Relaxed structures: Fm-3m CaO(100) on I23 Bi12SiO20(100)

9 cells of CaO(100) on 1 of Bi12SiO20(100), with [01-1] along [001]; the film is strained by −1.0% and −1.0% in the plane and +0.7% along its normal. The learned potential PET-MAD placed the film on the substrate, for up to three pairs of terminations. DFT then relaxed up to 6 Å on each side of the interface, with the rest of the substrate held and the rest of the film rigid, and the same atoms of each slab alone.

The interface (48 Bi, 72 Ca, 152 O and 4 Si atoms), relaxed in r2SCAN+rVV10:
276
Lattice="10.0701 0 0 0 10.0701 0 0 0 51.2" pbc="T T F"
O 3.43 5.036 6.562
O 6.629 5.035 6.555
Bi 5.091 3.385 7.003
Bi 4.966 6.693 7.003
Bi 3.247 0.26 7.059
Bi 6.817 9.823 7.055
O 2.206 2.104 7.38
O 7.863 7.978 7.366
O 9.871 3.733 7.504
O 0.202 6.356 7.487
O 4.95 1.27 7.726
O 5.116 8.808 7.717
Bi 8.121 4.931 8.065
Bi 1.935 5.154 8.07
O 6.984 3.032 8.2
O 3.082 7.051 8.198
Bi 0.284 1.905 8.312
Bi 9.781 8.179 8.305
O 7.598 0.174 8.925
O 2.467 9.903 8.928
O 4.301 3.952 9.034
O 5.77 6.122 9.03
Bi 6.812 1.932 10.031
Si 5.035 5.039 10.047
Bi 3.257 8.147 10.032
O 1.314 2.554 10.079
O 8.752 7.517 10.07
Bi 3.248 1.754 10.335
O 8.755 2.581 10.33
O 1.312 7.495 10.326
Bi 6.82 8.319 10.336
O 6.081 4.226 10.999
O 3.986 5.856 10.991
O 2.44 0.165 11.56
O 7.633 9.905 11.561
Bi 1.828 4.889 11.936
Bi 8.242 5.181 11.936
Bi 9.924 1.759 12.005
Bi 0.146 8.312 12.005
O 3.048 3.048 12.165
O 7.022 7.022 12.165
O 5.168 1.341 12.654
O 0.133 3.695 12.737
O 9.937 6.376 12.737
O 4.902 8.729 12.654
O 8.083 1.987 13.226
O 1.987 8.083 13.226
Bi 4.889 3.276 13.385
Bi 5.181 6.794 13.385
Bi 6.863 0.146 13.454
Bi 3.207 9.924 13.454
O 7.511 4.902 13.872
O 2.559 5.168 13.872
O 0.953 0.953 14.26
O 9.117 9.117 14.26
O 3.695 2.476 15.08
Bi 8.312 3.207 15.067
Bi 1.759 6.863 15.067
O 6.376 7.594 15.08
Si 0 0 15.213
O 6.376 2.476 15.346
O 3.695 7.594 15.346
Bi 1.759 3.207 15.359
Bi 8.311 6.863 15.359
O 9.117 0.953 16.166
O 0.953 9.117 16.166
O 2.559 4.902 16.553
O 7.511 5.168 16.553
Bi 3.207 0.146 16.971
Bi 5.181 3.276 17.041
Bi 4.889 6.794 17.041
Bi 6.863 9.924 16.971
O 1.987 1.987 17.2
O 8.083 8.083 17.2
O 9.937 3.695 17.689
O 0.133 6.376 17.689
O 4.902 1.341 17.772
O 5.168 8.729 17.772
O 7.022 3.048 18.261
O 3.048 7.022 18.261
Bi 0.146 1.759 18.42
Bi 9.924 8.311 18.42
Bi 8.242 4.889 18.489
Bi 1.828 5.181 18.489
O 7.594 0.133 18.907
O 2.476 9.937 18.907
O 4.082 4.082 19.295
O 5.988 5.988 19.295
Bi 6.794 1.828 20.102
O 1.341 2.559 20.115
O 8.729 7.511 20.115
Bi 3.276 8.242 20.102
Si 5.035 5.035 20.248
Bi 3.276 1.828 20.394
O 8.729 2.559 20.381
O 1.341 7.511 20.381
Bi 6.794 8.242 20.394
O 6.021 4.119 21.206
O 4.05 5.95 21.207
O 2.582 0.093 21.568
O 7.489 9.975 21.569
Bi 9.92 1.755 21.97
Bi 0.152 8.315 21.971
Bi 1.965 4.854 22.07
Bi 8.108 5.215 22.066
O 3.074 3.032 22.265
O 6.996 7.036 22.263
O 5.109 1.355 22.777
O 0.244 3.628 22.822
O 9.827 6.441 22.822
O 4.964 8.714 22.779
O 8.072 2.069 23.184
O 2 7.998 23.184
Bi 6.823 0.187 23.553
Bi 3.247 9.88 23.553
Bi 4.905 3.18 23.734
Bi 5.171 6.888 23.734
O 1.082 0.824 24.005
O 8.987 9.241 24.003
O 2.583 4.941 24.147
O 7.491 5.124 24.142
Si 10.069 10.067 24.91
Bi 1.646 3.059 25.067
Bi 8.348 3.114 25.074
Bi 1.729 6.953 25.077
Bi 8.432 7.004 25.065
O 3.556 2.286 25.206
O 6.522 7.778 25.207
O 6.456 2.388 25.386
O 3.619 7.684 25.385
O 9.353 1.179 25.758
O 0.712 8.885 25.759
O 1.668 3.403 27.34
O 8.414 6.652 27.34
Ca 3.463 1.66 27.644
Ca 6.622 8.394 27.646
Ca 6.682 1.632 27.668
Ca 3.405 8.423 27.67
O 8.402 3.366 27.772
Ca 0.006 5.027 27.825
Ca 6.636 4.982 27.819
Ca 3.448 5.071 27.819
O 1.681 6.69 27.769
Ca 10.025 1.564 27.886
Ca 0.058 8.49 27.888
O 5.043 10.063 27.86
O 1.75 0.107 28.009
O 5.015 3.394 27.968
O 5.068 6.659 27.967
O 8.335 9.947 28.01
O 0.008 5.027 30.119
Ca 1.735 0.007 30.237
O 0.012 1.711 30.23
O 3.358 1.71 30.234
O 6.72 1.678 30.227
Ca 5.042 3.326 30.223
Ca 8.371 3.325 30.199
O 3.315 5.012 30.187
O 6.769 5.042 30.187
Ca 1.714 6.729 30.199
Ca 5.043 6.726 30.223
O 0.004 8.343 30.231
O 6.727 8.343 30.233
O 3.365 8.375 30.227
Ca 8.351 10.046 30.238
Ca 5.043 10.062 30.182
Ca 1.706 3.328 30.265
Ca 8.379 6.725 30.265
Ca 0.008 1.67 32.619
Ca 3.364 1.67 32.619
Ca 6.721 1.67 32.619
O 1.686 3.348 32.619
O 5.043 3.348 32.619
O 8.399 3.348 32.619
Ca 0.008 5.027 32.619
Ca 3.364 5.027 32.619
Ca 6.721 5.027 32.619
O 1.686 6.705 32.619
O 5.043 6.705 32.619
O 8.399 6.705 32.619
Ca 0.008 8.383 32.619
Ca 3.364 8.383 32.619
Ca 6.721 8.383 32.619
O 1.686 10.062 32.619
O 5.043 10.062 32.619
O 8.399 10.062 32.619
O 0.008 1.67 35.033
O 3.364 1.67 35.033
O 6.721 1.67 35.033
Ca 1.686 3.348 35.033
Ca 5.043 3.348 35.033
Ca 8.399 3.348 35.033
O 0.008 5.027 35.033
O 3.364 5.027 35.033
O 6.721 5.027 35.033
Ca 1.686 6.705 35.033
Ca 5.043 6.705 35.033
Ca 8.399 6.705 35.033
O 0.008 8.383 35.033
O 3.364 8.383 35.033
O 6.721 8.383 35.033
Ca 1.686 10.062 35.033
Ca 5.043 10.062 35.033
Ca 8.399 10.062 35.033
Ca 0.008 1.67 37.447
Ca 3.364 1.67 37.447
Ca 6.721 1.67 37.447
O 1.686 3.348 37.447
O 5.043 3.348 37.447
O 8.399 3.348 37.447
Ca 0.008 5.027 37.447
Ca 3.364 5.027 37.447
Ca 6.721 5.027 37.447
O 1.686 6.705 37.447
O 5.043 6.705 37.447
O 8.399 6.705 37.447
Ca 0.008 8.383 37.447
Ca 3.364 8.383 37.447
Ca 6.721 8.383 37.447
O 1.686 10.062 37.447
O 5.043 10.062 37.447
O 8.399 10.062 37.447
O 0.008 1.67 39.861
O 3.364 1.67 39.861
O 6.721 1.67 39.861
Ca 1.686 3.348 39.861
Ca 5.043 3.348 39.861
Ca 8.399 3.348 39.861
O 0.008 5.027 39.861
O 3.364 5.027 39.861
O 6.721 5.027 39.861
Ca 1.686 6.705 39.861
Ca 5.043 6.705 39.861
Ca 8.399 6.705 39.861
O 0.008 8.383 39.861
O 3.364 8.383 39.861
O 6.721 8.383 39.861
Ca 1.686 10.062 39.861
Ca 5.043 10.062 39.861
Ca 8.399 10.062 39.861
Ca 0.008 1.669 42.263
Ca 3.365 1.669 42.263
Ca 6.722 1.669 42.263
O 1.685 3.348 42.251
O 5.042 3.348 42.251
O 8.399 3.348 42.251
Ca 0.008 5.025 42.263
Ca 3.365 5.025 42.263
Ca 6.722 5.025 42.263
O 1.685 6.705 42.251
O 5.042 6.705 42.251
O 8.399 6.705 42.251
Ca 0.008 8.382 42.263
Ca 3.365 8.382 42.263
Ca 6.722 8.382 42.263
O 1.685 10.061 42.251
O 5.042 10.061 42.251
O 8.399 10.061 42.251
O 0.007 1.667 44.609
O 3.364 1.667 44.609
O 6.721 1.667 44.609
Ca 1.687 3.345 44.643
Ca 5.044 3.345 44.643
Ca 8.4 3.345 44.643
O 0.007 5.024 44.609
O 3.364 5.024 44.609
O 6.721 5.024 44.609
Ca 1.687 6.702 44.643
Ca 5.044 6.702 44.643
Ca 8.4 6.702 44.643
O 0.007 8.38 44.609
O 3.364 8.38 44.609
O 6.721 8.38 44.609
Ca 1.687 10.059 44.643
Ca 5.044 10.059 44.643
Ca 8.4 10.059 44.643

The strained slab of Fm-3m CaO(100) alone (72 Ca and 72 O atoms), relaxed in r2SCAN+rVV10:
144
Lattice="10.0701 0 0 0 10.0701 0 0 0 30.24" pbc="T T F"
Ca 0.737 1.788 6.727
Ca 4.094 1.788 6.727
Ca 7.451 1.788 6.727
Ca 0.737 5.145 6.727
Ca 4.094 5.145 6.727
Ca 7.451 5.145 6.727
Ca 0.737 8.501 6.727
Ca 4.094 8.501 6.727
Ca 7.451 8.501 6.727
O 2.415 0.11 6.75
O 5.772 0.11 6.75
O 9.129 0.11 6.75
O 2.415 3.466 6.75
O 5.772 3.466 6.75
O 9.129 3.466 6.75
O 2.415 6.823 6.75
O 5.772 6.823 6.75
O 9.129 6.823 6.75
Ca 2.415 0.11 9.101
Ca 5.772 0.11 9.101
Ca 9.129 0.11 9.101
O 0.737 1.788 9.091
O 4.094 1.788 9.091
O 7.45 1.788 9.091
Ca 2.415 3.467 9.101
Ca 5.772 3.467 9.101
Ca 9.129 3.467 9.101
O 0.737 5.145 9.091
O 4.094 5.145 9.091
O 7.45 5.145 9.091
Ca 2.415 6.823 9.101
Ca 5.772 6.823 9.101
Ca 9.129 6.823 9.101
O 0.737 8.502 9.091
O 4.094 8.502 9.091
O 7.45 8.502 9.091
O 2.415 0.111 11.499
O 5.772 0.111 11.499
O 9.129 0.111 11.499
Ca 0.737 1.789 11.499
Ca 4.094 1.789 11.499
Ca 7.45 1.789 11.499
O 2.415 3.467 11.499
O 5.772 3.467 11.499
O 9.129 3.467 11.499
Ca 0.737 5.146 11.499
Ca 4.094 5.146 11.499
Ca 7.45 5.146 11.499
O 2.415 6.824 11.499
O 5.772 6.824 11.499
O 9.129 6.824 11.499
Ca 0.737 8.502 11.499
Ca 4.094 8.502 11.499
Ca 7.45 8.502 11.499
Ca 2.415 0.111 13.913
Ca 5.772 0.111 13.913
Ca 9.129 0.111 13.913
O 0.737 1.789 13.913
O 4.094 1.789 13.913
O 7.45 1.789 13.913
Ca 2.415 3.467 13.913
Ca 5.772 3.467 13.913
Ca 9.129 3.467 13.913
O 0.737 5.146 13.913
O 4.094 5.146 13.913
O 7.45 5.146 13.913
Ca 2.415 6.824 13.913
Ca 5.772 6.824 13.913
Ca 9.129 6.824 13.913
O 0.737 8.502 13.913
O 4.094 8.502 13.913
O 7.45 8.502 13.913
O 2.415 0.111 16.327
O 5.772 0.111 16.327
O 9.129 0.111 16.327
Ca 0.737 1.789 16.327
Ca 4.094 1.789 16.327
Ca 7.45 1.789 16.327
O 2.415 3.467 16.327
O 5.772 3.467 16.327
O 9.129 3.467 16.327
Ca 0.737 5.146 16.327
Ca 4.094 5.146 16.327
Ca 7.45 5.146 16.327
O 2.415 6.824 16.327
O 5.772 6.824 16.327
O 9.129 6.824 16.327
Ca 0.737 8.502 16.327
Ca 4.094 8.502 16.327
Ca 7.45 8.502 16.327
Ca 2.415 0.111 18.741
Ca 5.772 0.111 18.741
Ca 9.129 0.111 18.741
O 0.737 1.789 18.741
O 4.094 1.789 18.741
O 7.45 1.789 18.741
Ca 2.415 3.467 18.741
Ca 5.772 3.467 18.741
Ca 9.129 3.467 18.741
O 0.737 5.146 18.741
O 4.094 5.146 18.741
O 7.45 5.146 18.741
Ca 2.415 6.824 18.741
Ca 5.772 6.824 18.741
Ca 9.129 6.824 18.741
O 0.737 8.502 18.741
O 4.094 8.502 18.741
O 7.45 8.502 18.741
O 2.415 0.111 21.131
O 5.771 0.111 21.131
O 9.128 0.111 21.131
Ca 0.738 1.788 21.143
Ca 4.094 1.788 21.143
Ca 7.451 1.788 21.143
O 2.415 3.467 21.131
O 5.771 3.467 21.131
O 9.128 3.467 21.131
Ca 0.738 5.145 21.143
Ca 4.094 5.145 21.143
Ca 7.451 5.145 21.143
O 2.415 6.824 21.131
O 5.771 6.824 21.131
O 9.128 6.824 21.131
Ca 0.738 8.501 21.143
Ca 4.094 8.501 21.143
Ca 7.451 8.501 21.143
Ca 2.416 0.108 23.523
Ca 5.773 0.108 23.523
Ca 9.13 0.108 23.523
O 0.737 1.786 23.489
O 4.093 1.786 23.489
O 7.45 1.786 23.489
Ca 2.416 3.464 23.523
Ca 5.773 3.464 23.523
Ca 9.13 3.464 23.523
O 0.737 5.143 23.489
O 4.093 5.143 23.489
O 7.45 5.143 23.489
Ca 2.416 6.821 23.523
Ca 5.773 6.821 23.523
Ca 9.13 6.821 23.523
O 0.737 8.5 23.489
O 4.093 8.5 23.489
O 7.45 8.5 23.489

The interface (48 Bi, 72 Ca, 152 O and 4 Si atoms), relaxed in r2SCAN+rVV10:
276
Lattice="10.0701 0 0 0 10.0701 0 0 0 51.84" pbc="T T F"
O 1.05 0.925 6.629
O 9.021 9.145 6.634
Bi 1.942 2.804 7.332
Bi 8.13 7.266 7.337
O 3.871 2.192 7.405
O 6.205 7.884 7.408
Si 0.003 10.068 7.449
Bi 8.55 3.182 7.722
Bi 1.527 6.895 7.724
O 6.724 2.287 7.897
O 3.35 7.792 7.897
O 9.204 1.03 8.419
O 0.873 9.037 8.424
O 2.469 4.995 8.54
O 7.609 5.076 8.542
Bi 3.289 0.095 9.049
Bi 5.146 3.193 8.986
Bi 4.928 6.878 8.984
Bi 6.779 9.98 9.047
O 1.922 2.064 9.339
O 8.147 8.005 9.343
O 9.557 3.497 9.654
O 0.516 6.58 9.657
O 4.959 1.317 9.924
O 5.113 8.755 9.923
Bi 0.151 1.693 10.591
O 6.861 3.217 10.574
Bi 8.045 4.952 10.614
Bi 2.028 5.126 10.611
O 3.216 6.858 10.568
Bi 9.917 8.382 10.59
O 7.594 0.161 11.007
O 2.476 9.911 11.008
O 4.025 4.117 11.446
O 6.045 5.954 11.449
Bi 6.794 1.828 12.24
Bi 3.276 8.242 12.24
O 1.341 2.559 12.253
O 8.729 7.511 12.253
Si 5.035 5.035 12.386
Bi 3.276 1.828 12.532
O 8.729 2.559 12.519
O 1.341 7.511 12.519
Bi 6.794 8.242 12.532
O 5.988 4.082 13.339
O 4.082 5.988 13.339
O 2.476 0.133 13.726
O 7.594 9.937 13.726
Bi 1.828 4.889 14.144
Bi 8.242 5.181 14.144
Bi 9.924 1.759 14.214
Bi 0.146 8.312 14.214
O 3.048 3.048 14.373
O 7.022 7.022 14.373
O 5.168 1.341 14.862
O 0.133 3.695 14.945
O 9.937 6.376 14.945
O 4.902 8.729 14.862
O 8.083 1.987 15.434
O 1.987 8.083 15.434
Bi 4.889 3.276 15.593
Bi 5.181 6.794 15.593
Bi 6.863 0.146 15.662
Bi 3.207 9.924 15.662
O 7.511 4.902 16.08
O 2.559 5.168 16.08
O 0.953 0.953 16.468
O 9.117 9.117 16.468
O 3.695 2.476 17.288
Bi 8.312 3.207 17.275
Bi 1.759 6.863 17.275
O 6.376 7.594 17.288
Si 0 0 17.421
O 6.376 2.476 17.554
Bi 1.759 3.207 17.567
Bi 8.311 6.863 17.567
O 3.695 7.594 17.554
O 9.117 0.953 18.374
O 0.953 9.117 18.374
O 2.559 4.902 18.761
O 7.511 5.168 18.761
Bi 3.207 0.146 19.18
Bi 5.181 3.276 19.249
Bi 4.889 6.794 19.249
Bi 6.863 9.924 19.18
O 1.987 1.987 19.408
O 8.083 8.083 19.408
O 9.937 3.695 19.897
O 0.133 6.376 19.897
O 4.902 1.341 19.98
O 5.168 8.729 19.98
O 7.022 3.048 20.469
O 3.048 7.022 20.469
Bi 0.146 1.759 20.628
Bi 9.924 8.311 20.628
Bi 8.242 4.889 20.697
Bi 1.828 5.181 20.697
O 7.623 0.172 21.083
O 2.433 9.862 21.073
O 4.107 4.033 21.43
O 5.961 5.971 21.598
Bi 6.68 1.772 22.277
O 1.241 2.552 22.32
O 8.731 7.496 22.256
Bi 3.272 8.292 22.305
Si 4.985 4.972 22.446
Bi 6.848 8.297 22.542
Bi 3.161 1.844 22.625
O 8.548 2.626 22.765
O 1.395 7.513 22.767
O 3.921 5.873 23.338
O 5.882 4.03 23.46
O 2.458 0.03 23.714
O 7.49 0.034 23.688
Bi 8.436 5.48 24.336
Bi 0.186 8.489 24.293
O 3.079 2.999 24.44
O 7.107 7.493 24.528
Bi 9.456 2.047 24.569
Bi 2.34 4.938 24.623
O 5.091 1.156 24.875
O 9.914 3.965 25.114
O 9.889 6.682 25.242
Bi 5.561 3.333 25.613
Bi 6.595 10.056 25.657
Bi 2.918 0.27 25.795
O 7.599 2.018 25.776
Bi 5.377 6.757 25.828
O 7.065 5.086 25.95
O 1.432 8.822 25.966
O 4.401 8.839 26.003
O 3.825 5.043 26.111
O 5.783 6.875 28.017
Ca 7.559 5.127 28.237
Ca 0.774 8.459 28.184
Ca 7.565 1.848 28.317
O 5.761 3.464 28.27
Ca 0.727 5.161 28.307
O 2.48 0.141 28.418
O 9.16 0.12 28.41
O 5.844 0.184 28.366
Ca 0.751 1.819 28.439
Ca 3.969 5.103 28.399
Ca 4.073 8.53 28.376
Ca 7.573 8.527 28.434
Ca 4.111 1.82 28.503
O 2.401 3.432 28.502
O 9.186 3.484 28.506
O 2.436 6.822 28.506
O 9.13 6.834 28.483
O 7.433 5.172 30.747
O 7.45 8.5 30.743
Ca 2.423 0.096 30.785
Ca 5.819 0.135 30.766
Ca 9.173 0.116 30.769
O 0.764 1.785 30.784
O 4.131 1.804 30.78
O 7.473 1.811 30.767
Ca 2.412 3.489 30.808
Ca 5.818 3.491 30.766
Ca 9.148 3.496 30.786
O 0.758 5.155 30.79
O 4.144 5.159 30.773
Ca 2.41 6.843 30.776
Ca 5.793 6.822 30.806
Ca 9.174 6.827 30.768
O 0.762 8.527 30.802
O 4.155 8.51 30.754
O 2.438 0.122 33.177
O 5.795 0.122 33.177
O 9.152 0.122 33.177
Ca 0.76 1.8 33.177
Ca 4.117 1.8 33.177
Ca 7.473 1.8 33.177
O 2.438 3.478 33.177
O 5.795 3.478 33.177
O 9.152 3.478 33.177
Ca 0.76 5.157 33.177
Ca 4.117 5.157 33.177
Ca 7.473 5.157 33.177
O 2.438 6.835 33.177
O 5.795 6.835 33.177
O 9.152 6.835 33.177
Ca 0.76 8.514 33.177
Ca 4.117 8.514 33.177
Ca 7.473 8.514 33.177
Ca 2.438 0.122 35.591
Ca 5.795 0.122 35.591
Ca 9.152 0.122 35.591
O 0.76 1.8 35.591
O 4.117 1.8 35.591
O 7.473 1.8 35.591
Ca 2.438 3.478 35.591
Ca 5.795 3.478 35.591
Ca 9.152 3.478 35.591
O 0.76 5.157 35.591
O 4.117 5.157 35.591
O 7.473 5.157 35.591
Ca 2.438 6.835 35.591
Ca 5.795 6.835 35.591
Ca 9.152 6.835 35.591
O 0.76 8.514 35.591
O 4.117 8.514 35.591
O 7.473 8.514 35.591
O 2.438 0.122 38.005
O 5.795 0.122 38.005
O 9.152 0.122 38.005
Ca 0.76 1.8 38.005
Ca 4.117 1.8 38.005
Ca 7.473 1.8 38.005
O 2.438 3.478 38.005
O 5.795 3.478 38.005
O 9.152 3.478 38.005
Ca 0.76 5.157 38.005
Ca 4.117 5.157 38.005
Ca 7.473 5.157 38.005
O 2.438 6.835 38.005
O 5.795 6.835 38.005
O 9.152 6.835 38.005
Ca 0.76 8.514 38.005
Ca 4.117 8.514 38.005
Ca 7.473 8.514 38.005
Ca 2.438 0.122 40.419
Ca 5.795 0.122 40.419
Ca 9.152 0.122 40.419
O 0.76 1.8 40.419
O 4.117 1.8 40.419
O 7.473 1.8 40.419
Ca 2.438 3.478 40.419
Ca 5.795 3.478 40.419
Ca 9.152 3.478 40.419
O 0.76 5.157 40.419
O 4.117 5.157 40.419
O 7.473 5.157 40.419
Ca 2.438 6.835 40.419
Ca 5.795 6.835 40.419
Ca 9.152 6.835 40.419
O 0.76 8.514 40.419
O 4.117 8.514 40.419
O 7.473 8.514 40.419
O 2.438 0.122 42.809
O 5.794 0.122 42.809
O 9.151 0.122 42.809
Ca 0.761 1.799 42.821
Ca 4.117 1.799 42.821
Ca 7.474 1.799 42.821
O 2.438 3.478 42.809
O 5.794 3.478 42.809
O 9.151 3.478 42.809
Ca 0.761 5.156 42.821
Ca 4.117 5.156 42.821
Ca 7.474 5.156 42.821
O 2.438 6.835 42.809
O 5.794 6.835 42.809
O 9.151 6.835 42.809
Ca 0.761 8.512 42.821
Ca 4.117 8.512 42.821
Ca 7.474 8.512 42.821
Ca 2.439 0.119 45.201
Ca 5.796 0.119 45.201
Ca 9.153 0.119 45.201
O 0.76 1.797 45.167
O 4.116 1.797 45.167
O 7.473 1.797 45.167
Ca 2.439 3.476 45.201
Ca 5.796 3.476 45.201
Ca 9.153 3.476 45.201
O 0.76 5.154 45.167
O 4.116 5.154 45.167
O 7.473 5.154 45.167
Ca 2.439 6.832 45.201
Ca 5.796 6.832 45.201
Ca 9.153 6.832 45.201
O 0.76 8.511 45.167
O 4.116 8.511 45.167
O 7.473 8.511 45.167
